Relaxed surfaces of ScVO4 (I41/amd)

Miller indices refer to the conventional cell with roughly a = 6.8 Å, c = 6.1 Å. A slab's termination, or an adsorbate's site, needn't be the most stable one. Unless it was free, the lattice is the bulk crystal's, which may come from another functional.

A (100) slab (64 O, 16 Sc and 16 V atoms), relaxed in r2SCAN+rVV10:
96
Lattice="6.7583 0 0 0 12.2135 0 0 0 27.6507" pbc="T T F"
O 5.459 2.668 7.471
O 2.186 3.365 7.505
O 4.654 8.775 7.471
O 1.169 9.471 7.505
O 0.78 0.994 8.528
O 0.105 4.778 8.496
O 4.166 5.09 8.547
O 2.576 7.101 8.528
O 3.251 10.885 8.496
O 5.948 11.197 8.547
V 5.459 3.887 8.597
V 4.655 9.993 8.597
O 3.462 1.258 8.694
V 2.08 2.185 8.661
O 6.652 7.365 8.694
V 1.275 8.291 8.661
Sc 5.463 1.039 8.856
Sc 2.077 5.042 8.85
Sc 4.651 7.146 8.856
Sc 1.279 11.149 8.85
O 5.432 2.868 10.013
O 1.987 3.246 10.046
O 4.682 8.975 10.013
O 1.369 9.353 10.046
O 1.76 5.7 10.832
O 1.595 11.807 10.832
O 5.214 0.421 10.855
O 4.9 6.527 10.855
V 1.724 0.734 12.113
O 3.105 1.707 12.122
O 0.485 1.921 12.101
Sc 5.152 2.335 12.061
Sc 1.709 3.798 12.088
O 3.81 4.177 12.096
O 6.413 4.377 12.105
V 5.034 5.371 12.122
V 1.631 6.84 12.113
O 0.251 7.814 12.122
O 2.87 8.028 12.101
Sc 4.962 8.442 12.061
Sc 1.646 9.904 12.088
O 6.304 10.284 12.096
O 3.701 10.483 12.105
V 5.08 11.477 12.122
O 1.703 5.788 13.439
O 1.653 11.895 13.439
O 5.183 0.277 13.467
O 4.931 6.384 13.467
O 5.183 2.756 14.135
O 4.931 8.863 14.135
O 1.653 3.351 14.163
O 1.703 9.458 14.163
Sc 5.152 0.698 15.54
O 0.485 1.112 15.501
O 3.105 1.326 15.48
V 1.724 2.299 15.489
V 5.08 3.769 15.48
O 3.701 4.763 15.497
O 6.304 4.963 15.506
Sc 1.646 5.342 15.514
Sc 4.962 6.805 15.54
O 2.87 7.219 15.501
O 0.251 7.433 15.48
V 1.631 8.406 15.489
V 5.034 9.876 15.48
O 6.413 10.87 15.497
O 3.81 11.07 15.506
Sc 1.709 11.449 15.514
O 5.214 2.612 16.746
O 4.9 8.719 16.746
O 1.595 3.44 16.77
O 1.76 9.546 16.77
O 5.432 0.165 17.589
O 1.369 5.893 17.556
O 4.682 6.271 17.589
O 1.987 12 17.556
Sc 5.463 1.994 18.746
Sc 4.651 8.1 18.746
Sc 1.279 4.098 18.752
Sc 2.077 10.205 18.752
V 2.08 0.848 18.941
O 3.462 1.775 18.908
V 1.275 6.955 18.941
O 6.652 7.882 18.908
V 4.655 5.253 19.005
V 5.459 11.36 19.005
O 0.78 2.039 19.074
O 5.948 4.05 19.054
O 3.251 4.362 19.106
O 2.576 8.146 19.074
O 4.166 10.157 19.054
O 0.105 10.469 19.106
O 5.459 0.365 20.131
O 1.169 5.775 20.097
O 4.654 6.472 20.131
O 2.186 11.882 20.097

A (110) slab (24 O, 6 Sc and 6 V atoms), relaxed in r2SCAN+rVV10:
36
Lattice="5.671 0 0 -2.3831 5.146 0 0 0 28.6949" pbc="T T F"
O 3.904 0.72 7.353
O 0.705 2.358 7.457
V -0.508 1.428 8.247
Sc 1.299 4.079 8.445
O 3.121 5.046 9.096
O -1.061 2.531 9.384
O 0.107 5.043 9.787
O 2.03 2.826 9.934
V 2.282 1.333 10.731
Sc -1.78 3.94 10.726
O 0.904 0.885 11.62
O 3.559 1.688 11.76
O -0.29 3.459 12.174
O 2.444 4.344 12.234
Sc -0.552 1.286 13.135
V 1.059 3.873 13.121
O 1.25 2.432 14.017
O 3.223 0.101 14.086
O 0.406 0.136 14.637
O 4.104 2.467 14.568
Sc 2.208 1.282 15.518
V 3.885 3.84 15.533
O 2.5 3.37 16.42
O -0.437 4.255 16.48
O 3.768 0.879 16.893
O 0.752 1.683 17.034
V 5.045 1.235 17.923
Sc 1.053 3.774 17.927
O 2.914 4.888 18.72
O -0.834 2.671 18.866
O 2.717 0.037 19.27
O 1.823 2.668 19.557
Sc 3.644 3.635 20.209
V 2.163 1.14 20.407
O 0.951 0.21 21.197
O 3.422 1.847 21.3

A (100) slab (96 O, 24 Sc and 24 V atoms), relaxed in r2SCAN+rVV10 with the first 48 atoms held:
144
Lattice="6.7583 0 0 0 12.2135 0 0 0 34.409" pbc="T T F"
O 5.069 2.728 14.208
O 1.69 3.379 14.208
O 5.069 8.835 14.208
O 1.69 9.485 14.208
Sc 5.069 0.763 15.515
O 0.383 1.201 15.515
O 2.996 1.201 15.515
V 1.69 2.29 15.515
V 5.069 3.817 15.515
O 3.762 4.905 15.515
O 6.375 4.905 15.515
Sc 1.69 5.343 15.515
Sc 5.069 6.87 15.515
O 0.383 7.308 15.515
O 2.996 7.308 15.515
V 1.69 8.397 15.515
V 5.069 9.923 15.515
O 3.762 11.012 15.515
O 6.375 11.012 15.515
Sc 1.69 11.45 15.515
O 5.069 2.728 16.821
O 1.69 3.379 16.821
O 5.069 8.835 16.821
O 1.69 9.485 16.821
O 5.069 0.325 17.588
O 1.69 5.782 17.588
O 5.069 6.432 17.588
O 1.69 11.888 17.588
V 1.69 0.763 18.894
O 0.383 1.852 18.894
O 2.996 1.852 18.894
Sc 5.069 2.29 18.894
Sc 1.69 3.817 18.894
O 3.762 4.255 18.894
O 6.375 4.255 18.894
V 5.069 5.343 18.894
V 1.69 6.87 18.894
O 0.383 7.959 18.894
O 2.996 7.959 18.894
Sc 5.069 8.397 18.894
Sc 1.69 9.923 18.894
O 3.762 10.362 18.894
O 6.375 10.362 18.894
V 5.069 11.45 18.894
O 5.069 0.325 20.201
O 1.69 5.782 20.201
O 5.069 6.432 20.201
O 1.69 11.888 20.201
O 5.488 2.688 7.51
O 2.162 3.393 7.521
O 4.65 8.795 7.51
O 1.217 9.499 7.521
O 0.782 1.008 8.557
V 5.46 3.893 8.649
O 0.101 4.794 8.584
O 4.169 5.097 8.574
O 2.597 7.114 8.557
V 4.678 10 8.649
O 3.278 10.901 8.584
O 5.969 11.204 8.574
O 3.465 1.279 8.664
V 2.08 2.202 8.67
O 6.673 7.385 8.664
V 1.299 8.309 8.67
Sc 5.461 1.045 8.877
Sc 2.084 5.058 8.874
Sc 4.676 7.152 8.877
Sc 1.295 11.164 8.874
O 5.41 2.863 10.057
O 2.006 3.249 10.066
O 4.727 8.97 10.057
O 1.373 9.356 10.066
O 5.175 0.413 10.863
O 1.791 5.705 10.856
O 4.963 6.519 10.863
O 1.589 11.811 10.856
V 1.7 0.742 12.132
O 0.459 1.921 12.134
Sc 5.126 2.325 12.115
Sc 1.743 3.788 12.118
O 3.837 4.188 12.125
O 6.446 4.369 12.149
V 5.077 5.369 12.132
V 1.679 6.848 12.132
O 2.92 8.028 12.134
Sc 5.012 8.431 12.115
Sc 1.636 9.895 12.118
O 6.3 10.294 12.125
O 3.691 10.476 12.149
V 5.061 11.476 12.132
O 3.07 1.739 12.15
O 0.309 7.846 12.15
O 5.14 0.303 13.459
O 1.759 5.802 13.456
O 4.997 6.409 13.459
O 1.621 11.908 13.456
O 4.997 2.751 20.95
O 5.14 8.857 20.95
O 1.759 3.359 20.953
O 1.621 9.465 20.953
Sc 5.012 0.729 22.294
O 2.92 1.132 22.275
O 0.309 1.314 22.259
V 1.679 2.312 22.277
V 5.077 3.791 22.277
O 6.446 4.791 22.26
O 3.837 4.973 22.284
Sc 1.743 5.372 22.291
Sc 5.126 6.835 22.294
O 0.459 7.239 22.275
O 3.07 7.421 22.259
V 1.7 8.418 22.277
V 5.061 9.898 22.277
O 3.691 10.897 22.26
O 6.3 11.079 22.284
Sc 1.636 11.479 22.291
O 4.963 2.641 23.546
O 5.175 8.748 23.546
O 1.791 3.456 23.553
O 1.589 9.562 23.553
O 2.006 5.911 24.343
O 1.373 12.018 24.343
O 4.727 0.19 24.352
O 5.41 6.297 24.352
Sc 4.676 2.009 25.532
Sc 2.084 4.103 25.535
Sc 5.461 8.115 25.532
Sc 1.295 10.209 25.535
V 1.299 0.851 25.739
O 6.673 1.775 25.745
V 2.08 6.958 25.739
O 3.465 7.881 25.745
O 4.169 4.063 25.835
O 0.101 4.366 25.825
V 5.46 5.267 25.76
O 5.969 10.17 25.835
O 3.278 10.473 25.825
V 4.678 11.374 25.76
O 2.597 2.046 25.852
O 0.782 8.153 25.852
O 4.65 0.365 26.899
O 2.162 5.768 26.888
O 5.488 6.472 26.899
O 1.217 11.874 26.888
